Relaxed surfaces of Pd3Au9Cu22Ag2 (C2/m)

Miller indices refer to the conventional cell with roughly a = 7.7 Å, b = 7.7 Å, c = 16.8 Å, beta = 96.5°. A slab's termination, or an adsorbate's site, needn't be the most stable one. Unless it was free, the lattice is the bulk crystal's, which may come from another functional.

A (001) slab (2 Ag, 9 Au, 22 Cu and 3 Pd atoms), relaxed in RPBE:
36
Lattice="5.5586 0 0 0.0078 5.5586 0 0 0 29.2222" pbc="T T F"
Ag 5.565 5.557 7.139
Au 2.782 2.778 7.325
Au 5.561 2.778 7.319
Au 2.786 5.558 7.319
Cu 1.362 1.36 9.21
Cu 4.199 1.36 9.209
Cu 1.366 4.197 9.209
Cu 4.203 4.197 9.21
Cu 2.779 0 11.018
Cu 0.003 2.779 11.018
Au 2.783 2.779 11.014
Pd 5.566 5.558 11.018
Cu 1.37 1.368 12.815
Cu 4.192 1.368 12.815
Cu 1.374 4.19 12.815
Cu 4.196 4.19 12.815
Pd 0 0 14.611
Cu 2.779 0 14.611
Cu 0.004 2.779 14.611
Au 2.783 2.779 14.611
Cu 1.371 1.369 16.408
Cu 4.192 1.369 16.408
Cu 1.375 4.191 16.408
Cu 4.196 4.191 16.408
Pd 0.001 0.001 18.204
Cu 2.78 0 18.205
Cu 0.004 2.78 18.205
Au 2.784 2.78 18.208
Cu 1.363 1.361 20.012
Cu 4.201 1.361 20.013
Cu 1.367 4.199 20.013
Cu 4.205 4.199 20.012
Au 2.78 0.001 21.903
Au 0.005 2.78 21.903
Au 2.784 2.781 21.897
Ag 0.001 0.001 22.083

A (001) slab with O added as an adsorbate (4 Ag, 18 Au, 44 Cu, 1 O and 6 Pd atoms), relaxed in RPBE with the first 40 atoms held:
73
Lattice="-5.5508 5.5586 0 -5.5665 -5.5586 0 0 0 29.2222" pbc="T T F"
Ag -5.56 -0.001 5.889
Ag -0.001 -0.001 5.889
Au -5.564 -2.78 6.069
Au -2.784 -2.781 6.075
Au -8.339 -0.001 6.069
Au -2.78 -0.001 6.069
Au -5.556 2.778 6.069
Au -2.777 2.778 6.075
Cu -4.205 -4.199 7.96
Cu -6.922 -1.361 7.96
Cu -4.201 -1.361 7.959
Cu -1.363 -1.361 7.96
Cu -6.918 1.36 7.959
Cu -4.197 1.36 7.96
Cu -1.359 1.36 7.959
Cu -4.193 4.197 7.959
Cu -5.563 -2.78 9.768
Au -2.784 -2.78 9.764
Cu -8.339 0 9.768
Pd -5.559 -0.001 9.768
Cu -2.78 0 9.768
Pd -0.001 -0.001 9.768
Cu -5.555 2.779 9.768
Au -2.776 2.779 9.764
Cu -4.196 -4.191 11.565
Cu -6.929 -1.369 11.565
Cu -4.192 -1.369 11.565
Cu -1.371 -1.369 11.565
Cu -6.925 1.368 11.565
Cu -4.189 1.368 11.565
Cu -1.367 1.368 11.565
Cu -4.185 4.19 11.565
Cu -5.563 -2.779 13.361
Au -2.783 -2.779 13.361
Cu -8.338 0 13.361
Pd -5.559 0 13.361
Cu -2.779 0 13.361
Pd 0 0 13.361
Cu -5.555 2.779 13.361
Au -2.775 2.779 13.361
Cu -4.195 -4.187 15.161
Cu -6.926 -1.368 15.165
Cu -4.191 -1.369 15.163
Cu -1.374 -1.369 15.161
Cu -6.925 1.368 15.171
Cu -4.189 1.365 15.165
Cu -1.367 1.369 15.172
Cu -4.183 4.189 15.154
Cu -5.556 -2.77 16.978
Au -2.791 -2.771 16.978
Cu -8.337 0.001 16.978
Pd -5.55 -0.009 16.974
Cu -2.788 -0.007 16.978
Cu -5.556 2.778 16.978
Au -2.788 2.792 16.966
Pd -5.537 5.545 16.958
Cu -1.367 1.368 18.732
Cu -4.236 -4.199 18.774
Cu -6.92 -1.389 18.785
Cu -1.361 -1.328 18.774
Cu -6.913 1.356 18.759
Cu -4.168 1.359 18.785
Cu -4.189 4.195 18.825
Cu -4.206 -1.355 18.856
Au -5.55 -2.791 20.728
Au -2.794 -2.769 20.652
Au -8.312 0.049 20.654
Au -2.768 -0.012 20.727
Au -5.604 2.753 20.654
Au -2.848 2.851 20.718
Ag -5.548 -0.01 20.857
Ag -5.501 5.508 20.938
O -7.038 -4.083 21.911

A (001) slab with O added as an adsorbate (4 Ag, 18 Au, 44 Cu, 1 O and 6 Pd atoms), relaxed in RPBE with the first 40 atoms held:
73
Lattice="-5.5508 5.5586 0 -5.5665 -5.5586 0 0 0 29.2222" pbc="T T F"
Ag -5.56 -0.001 5.889
Ag -0.001 -0.001 5.889
Au -5.564 -2.78 6.069
Au -2.784 -2.781 6.075
Au -8.339 -0.001 6.069
Au -2.78 -0.001 6.069
Au -5.556 2.778 6.069
Au -2.777 2.778 6.075
Cu -4.205 -4.199 7.96
Cu -6.922 -1.361 7.96
Cu -4.201 -1.361 7.959
Cu -1.363 -1.361 7.96
Cu -6.918 1.36 7.959
Cu -4.197 1.36 7.96
Cu -1.359 1.36 7.959
Cu -4.193 4.197 7.959
Cu -5.563 -2.78 9.768
Au -2.784 -2.78 9.764
Cu -8.339 0 9.768
Pd -5.559 -0.001 9.768
Cu -2.78 0 9.768
Pd -0.001 -0.001 9.768
Cu -5.555 2.779 9.768
Au -2.776 2.779 9.764
Cu -4.196 -4.191 11.565
Cu -6.929 -1.369 11.565
Cu -4.192 -1.369 11.565
Cu -1.371 -1.369 11.565
Cu -6.925 1.368 11.565
Cu -4.189 1.368 11.565
Cu -1.367 1.368 11.565
Cu -4.185 4.19 11.565
Cu -5.563 -2.779 13.361
Au -2.783 -2.779 13.361
Cu -8.338 0 13.361
Pd -5.559 0 13.361
Cu -2.779 0 13.361
Pd 0 0 13.361
Cu -5.555 2.779 13.361
Au -2.775 2.779 13.361
Cu -6.935 -4.186 15.156
Cu -4.202 -4.19 15.16
Cu -6.921 -1.366 15.16
Cu -4.193 -1.366 15.156
Cu -1.37 -1.366 15.156
Cu -6.92 1.369 15.16
Cu -4.187 1.373 15.156
Cu -4.193 4.193 15.161
Au -2.783 -2.774 16.947
Cu -8.338 0.002 16.948
Au -8.342 -2.77 16.952
Cu -5.561 -2.778 16.97
Pd -5.546 0.013 16.962
Cu -2.78 0.001 16.951
Pd -0.014 0.013 16.961
Cu -5.558 2.78 16.971
Cu -6.895 -1.343 18.732
Cu -4.219 4.215 18.732
Cu -4.171 -4.166 18.765
Cu -4.149 -1.358 18.782
Cu -1.415 -1.357 18.782
Cu -4.145 1.32 18.776
Cu -1.411 1.319 18.778
Cu -6.95 1.393 18.768
Au -5.585 -2.791 20.599
Au -8.343 -2.703 20.589
Au -8.337 0.005 20.603
Au -5.535 2.767 20.6
Ag -11.1 -0.01 20.824
Ag -5.573 -0.01 20.826
Au -2.778 0.162 20.84
Au -8.335 2.715 20.808
O -2.804 -1.331 22.234

A (001) slab with O added as an adsorbate (4 Ag, 18 Au, 44 Cu, 1 O and 6 Pd atoms), relaxed in RPBE with the first 40 atoms held:
73
Lattice="-5.5508 5.5586 0 -5.5665 -5.5586 0 0 0 29.2222" pbc="T T F"
Ag -5.56 -0.001 5.889
Ag -0.001 -0.001 5.889
Au -5.564 -2.78 6.069
Au -2.784 -2.781 6.075
Au -8.339 -0.001 6.069
Au -2.78 -0.001 6.069
Au -5.556 2.778 6.069
Au -2.777 2.778 6.075
Cu -4.205 -4.199 7.96
Cu -6.922 -1.361 7.96
Cu -4.201 -1.361 7.959
Cu -1.363 -1.361 7.96
Cu -6.918 1.36 7.959
Cu -4.197 1.36 7.96
Cu -1.359 1.36 7.959
Cu -4.193 4.197 7.959
Cu -5.563 -2.78 9.768
Au -2.784 -2.78 9.764
Cu -8.339 0 9.768
Pd -5.559 -0.001 9.768
Cu -2.78 0 9.768
Pd -0.001 -0.001 9.768
Cu -5.555 2.779 9.768
Au -2.776 2.779 9.764
Cu -4.196 -4.191 11.565
Cu -6.929 -1.369 11.565
Cu -4.192 -1.369 11.565
Cu -1.371 -1.369 11.565
Cu -6.925 1.368 11.565
Cu -4.189 1.368 11.565
Cu -1.367 1.368 11.565
Cu -4.185 4.19 11.565
Cu -5.563 -2.779 13.361
Au -2.783 -2.779 13.361
Cu -8.338 0 13.361
Pd -5.559 0 13.361
Cu -2.779 0 13.361
Pd 0 0 13.361
Cu -5.555 2.779 13.361
Au -2.775 2.779 13.361
Cu -6.936 -4.183 15.159
Cu -4.196 -4.188 15.157
Cu -6.936 -1.37 15.157
Cu -4.194 -1.373 15.155
Cu -6.932 1.37 15.157
Cu -4.19 1.373 15.155
Cu -6.924 4.183 15.159
Cu -4.184 4.188 15.157
Pd -5.566 0 16.941
Pd -0.005 0 16.94
Cu -5.567 -2.776 16.969
Au -2.798 -2.781 16.965
Cu -8.344 0 16.955
Cu -2.783 0 16.952
Cu -5.559 2.776 16.969
Au -2.79 2.781 16.965
Cu -1.367 -1.363 18.736
Cu -1.363 1.363 18.737
Cu -9.728 -1.312 18.781
Cu -6.942 -1.326 18.77
Cu -4.234 -1.335 18.769
Cu -9.724 1.313 18.778
Cu -6.938 1.326 18.771
Cu -4.231 1.335 18.768
Au -5.582 -2.787 20.601
Au -2.806 -2.75 20.617
Au -2.775 -0.001 20.625
Au -2.798 2.748 20.615
Au -5.574 2.789 20.602
Au -8.41 -0.003 20.774
Ag -0.039 0.001 20.808
Ag -5.476 0 21.017
O -7.132 0.029 22.333

A (001) slab with O2H added as an adsorbate (4 Ag, 18 Au, 44 Cu, 1 H, 2 O and 6 Pd atoms), relaxed in RPBE with the first 40 atoms held:
75
Lattice="-5.5508 5.5586 0 -5.5665 -5.5586 0 0 0 29.2222" pbc="T T F"
Ag -5.56 -0.001 5.889
Ag -0.001 -0.001 5.889
Au -5.564 -2.78 6.069
Au -2.784 -2.781 6.075
Au -8.339 -0.001 6.069
Au -2.78 -0.001 6.069
Au -5.556 2.778 6.069
Au -2.777 2.778 6.075
Cu -4.205 -4.199 7.96
Cu -6.922 -1.361 7.96
Cu -4.201 -1.361 7.959
Cu -1.363 -1.361 7.96
Cu -6.918 1.36 7.959
Cu -4.197 1.36 7.96
Cu -1.359 1.36 7.959
Cu -4.193 4.197 7.959
Cu -5.563 -2.78 9.768
Au -2.784 -2.78 9.764
Cu -8.339 0 9.768
Pd -5.559 -0.001 9.768
Cu -2.78 0 9.768
Pd -0.001 -0.001 9.768
Cu -5.555 2.779 9.768
Au -2.776 2.779 9.764
Cu -4.196 -4.191 11.565
Cu -6.929 -1.369 11.565
Cu -4.192 -1.369 11.565
Cu -1.371 -1.369 11.565
Cu -6.925 1.368 11.565
Cu -4.189 1.368 11.565
Cu -1.367 1.368 11.565
Cu -4.185 4.19 11.565
Cu -5.563 -2.779 13.361
Au -2.783 -2.779 13.361
Cu -8.338 0 13.361
Pd -5.559 0 13.361
Cu -2.779 0 13.361
Pd 0 0 13.361
Cu -5.555 2.779 13.361
Au -2.775 2.779 13.361
Cu -9.749 -1.368 15.155
Cu -6.931 -1.373 15.155
Cu -4.19 -1.372 15.156
Cu -1.372 -1.368 15.154
Cu -9.738 1.37 15.156
Cu -6.931 1.368 15.158
Cu -4.183 1.368 15.159
Cu -1.375 1.371 15.155
Pd -5.567 -5.55 16.938
Cu -5.561 -2.787 16.941
Pd -5.56 -0.006 16.941
Au -8.344 -2.772 16.965
Au -2.78 -2.771 16.964
Cu -8.332 -0.006 16.968
Cu -2.783 -0.004 16.968
Cu -5.555 2.78 16.953
Cu -6.915 1.352 18.742
Cu -4.2 1.354 18.741
Cu -6.895 -4.188 18.773
Cu -4.229 -4.19 18.768
Cu -6.871 -1.412 18.781
Cu -4.248 -1.406 18.775
Cu -9.783 -1.334 18.764
Cu -1.337 -1.331 18.765
Au -8.325 -0.004 20.606
Au -2.799 -0.004 20.603
Au -8.312 2.781 20.61
Au -5.555 2.763 20.633
Au -2.797 2.781 20.618
Au -5.562 -2.745 20.751
Ag -5.563 0.019 20.833
Ag -5.56 5.509 20.925
O -5.341 -4.076 22.665
O -6.502 -4.069 23.555
H -6.256 -3.341 24.158
